Relaxed crystal structures

Nb2WSe2S4 (Cm), relaxed in rev-vdW-DF2:
{"group": "Cm", "cell": {"a": 5.743, "b": 9.972, "c": 6.46, "beta": 107.22}, "sites": [["Nb", "4b", 0, 0.1651, 0], ["W", "2a", 0.4951, 0, 0.0016], ["Se", "4b", 0.2552, 0.336, 0.2804], ["S", "2a", 0.0886, 0, 0.7474], ["S", "2a", 0.255, 0, 0.2529], ["S", "4b", 0.079, 0.3373, 0.7544]]}

SrAcRh (Pmmn), relaxed in rev-vdW-DF2:
{"group": "Pmmn", "origin": 2, "cell": {"a": 4.384, "b": 5.868, "c": 8.278}, "sites": [["Sr", "2a", 0.25, 0.25, 0.1177], ["Ac", "2a", 0.25, 0.25, 0.6007], ["Rh", "2b", 0.25, 0.75, 0.6444]]}

SrAcRh (R-3m), relaxed in rev-vdW-DF2:
{"group": "R-3m", "cell": {"a": 4.31, "c": 39.982}, "sites": [["Sr", "6c", 0, 0, 0.1219], ["Ac", "6c", 0, 0, 0.3755], ["Rh", "6c", 0, 0, 0.2556]]}

Ca4S3 (R-3m), relaxed in rev-vdW-DF2:
{"group": "R-3m", "cell": {"a": 3.975, "c": 39.084}, "sites": [["Ca", "6c", 0, 0, 0.1259], ["Ca", "6c", 0, 0, 0.375], ["S", "3a", 0, 0, 0], ["S", "6c", 0, 0, 0.2491]]}

Ba2PtCu (R3m), relaxed in rev-vdW-DF2:
{"group": "R3m", "cell": {"a": 4.498, "c": 24.333}, "sites": [["Ba", "3a", 0, 0, 0], ["Ba", "3a", 0, 0, 0.1637], ["Pt", "3a", 0, 0, 0.415], ["Cu", "3a", 0, 0, 0.7486]]}

BaCu (R-3m), relaxed in rev-vdW-DF2:
{"group": "R-3m", "cell": {"a": 4.438, "c": 24.239}, "sites": [["Ba", "6c", 0, 0, 0.085], ["Cu", "6c", 0, 0, 0.3332]]}

NbTe3 (Cmcm), relaxed in rev-vdW-DF2:
{"group": "Cmcm", "cell": {"a": 3.614, "b": 13.383, "c": 8.742}, "sites": [["Nb", "4c", 0, 0.2354, 0.25], ["Te", "4c", 0, 0.5749, 0.25], ["Te", "8f", 0, 0.148, 0.5647]]}

NbTe3 (P21/m), relaxed in rev-vdW-DF2:
{"group": "P2_1/m", "cell": {"a": 5.948, "b": 3.678, "c": 10.02, "beta": 97.85}, "sites": [["Nb", "2e", 0.2904, 0.25, 0.6705], ["Te", "2e", 0.7612, 0.25, 0.5501], ["Te", "2e", 0.4279, 0.25, 0.1647], ["Te", "2e", 0.915, 0.25, 0.1638]]}

NbSe3 (Cmcm), relaxed in rev-vdW-DF2:
{"group": "Cmcm", "cell": {"a": 3.404, "b": 12.525, "c": 8.047}, "sites": [["Nb", "4c", 0, 0.2407, 0.25], ["Se", "4c", 0, 0.5842, 0.25], ["Se", "8f", 0, 0.1468, 0.5662]]}
